Relaxed structures: Im-3m Na(100) on Fm-3m ThP(100)

5 cells of Na(100) on 5 of ThP(100), with [021] along [01-3]; the film is strained by −1.0% and −1.0% in the plane and +1.9% along its normal. The learned potential PET-MAD placed the film on the substrate, for up to three pairs of terminations. DFT then relaxed up to 6 Å on each side of the interface, with the rest of the substrate held and the rest of the film rigid, and the same atoms of each slab alone.

The interface (Na30P20Th20), relaxed in r2SCAN+rVV10:
70
Lattice="4.1397 8.2794 0 -8.2794 4.1397 0 0 0 35.84" pbc="T T F"
P -8.27 4.136 6.72
P -4.13 4.136 6.72
P 0.01 4.136 6.72
P -4.13 8.276 6.72
P 0.01 8.276 6.72
Th -2.062 2.066 6.926
Th -6.202 6.206 6.926
Th -2.062 6.206 6.926
Th 2.078 6.206 6.926
Th -2.062 10.346 6.926
P -2.067 2.07 9.702
Th -8.277 4.141 9.713
Th -4.137 4.141 9.713
Th 0.003 4.141 9.713
P -6.207 6.209 9.702
P -2.067 6.209 9.702
P 2.072 6.209 9.702
Th -4.137 8.28 9.713
Th 0.003 8.28 9.713
P -2.067 10.349 9.702
P -0.002 0.003 12.634
Th -2.071 2.072 12.618
P -4.141 4.142 12.642
P -0.002 4.142 12.638
Th -6.211 6.212 12.608
Th -2.071 6.212 12.605
Th 2.069 6.212 12.606
P -4.141 8.282 12.646
P -0.001 8.282 12.639
Th -2.071 10.352 12.603
Th -4.141 4.145 15.469
Th -0.002 4.14 15.463
P -2.073 6.215 15.543
P 2.062 6.213 15.548
Th -4.146 8.283 15.48
Th -0.005 8.289 15.464
Th 4.13 8.283 15.455
P -2.076 10.355 15.536
P -2.075 2.075 15.595
P -6.214 6.211 15.556
Na -6.483 6.088 18.313
Na -1.919 6.074 18.283
Na 1.995 6.416 18.299
Na -2.013 10.454 18.271
Na -2.022 2.051 18.452
Na -4.186 8.146 19.778
Na -4.185 4.417 20.287
Na -0.432 8.35 20.405
Na 0.367 4.377 20.465
Na -4.041 11.947 20.548
Na -1.879 5.451 22.745
Na -7.248 6.064 22.75
Na 1.659 7.531 22.85
Na -4.21 8.594 22.946
Na -1.048 10.861 22.859
Na -2.131 2.311 24.844
Na 1.181 4.795 24.844
Na -4.615 5.623 24.844
Na -1.303 8.107 24.844
Na -3.787 11.418 24.844
Na 0.758 1.886 26.961
Na -5.037 2.714 26.961
Na -1.725 5.198 26.961
Na 1.586 7.682 26.961
Na -4.209 8.51 26.961
Na -2.138 2.303 29.109
Na 1.174 4.787 29.109
Na -4.622 5.615 29.109
Na -1.31 8.099 29.109
Na -3.794 11.41 29.109

The strained slab of Im-3m Na(100) alone (Na30), relaxed in r2SCAN+rVV10:
30
Lattice="4.1397 8.2794 0 -8.2794 4.1397 0 0 0 24" pbc="T T F"
Na 0.78 1.885 6.656
Na -5.027 2.711 6.662
Na -1.722 5.198 6.66
Na 1.603 7.684 6.656
Na -4.202 8.52 6.657
Na -2.128 2.305 8.857
Na 1.184 4.784 8.856
Na -4.619 5.62 8.858
Na -1.302 8.101 8.857
Na -3.785 11.416 8.859
Na 0.763 1.892 10.964
Na -5.023 2.716 10.961
Na -1.717 5.204 10.96
Na 1.594 7.683 10.957
Na -4.195 8.513 10.958
Na -2.128 2.307 13.08
Na 1.184 4.791 13.08
Na -4.612 5.619 13.08
Na -1.3 8.103 13.08
Na -3.784 11.414 13.08
Na 0.761 1.882 15.197
Na -5.035 2.71 15.197
Na -1.723 5.194 15.197
Na 1.589 7.678 15.197
Na -4.207 8.506 15.197
Na -2.136 2.299 17.344
Na 1.176 4.783 17.344
Na -4.619 5.611 17.344
Na -1.308 8.095 17.344
Na -3.791 11.407 17.344
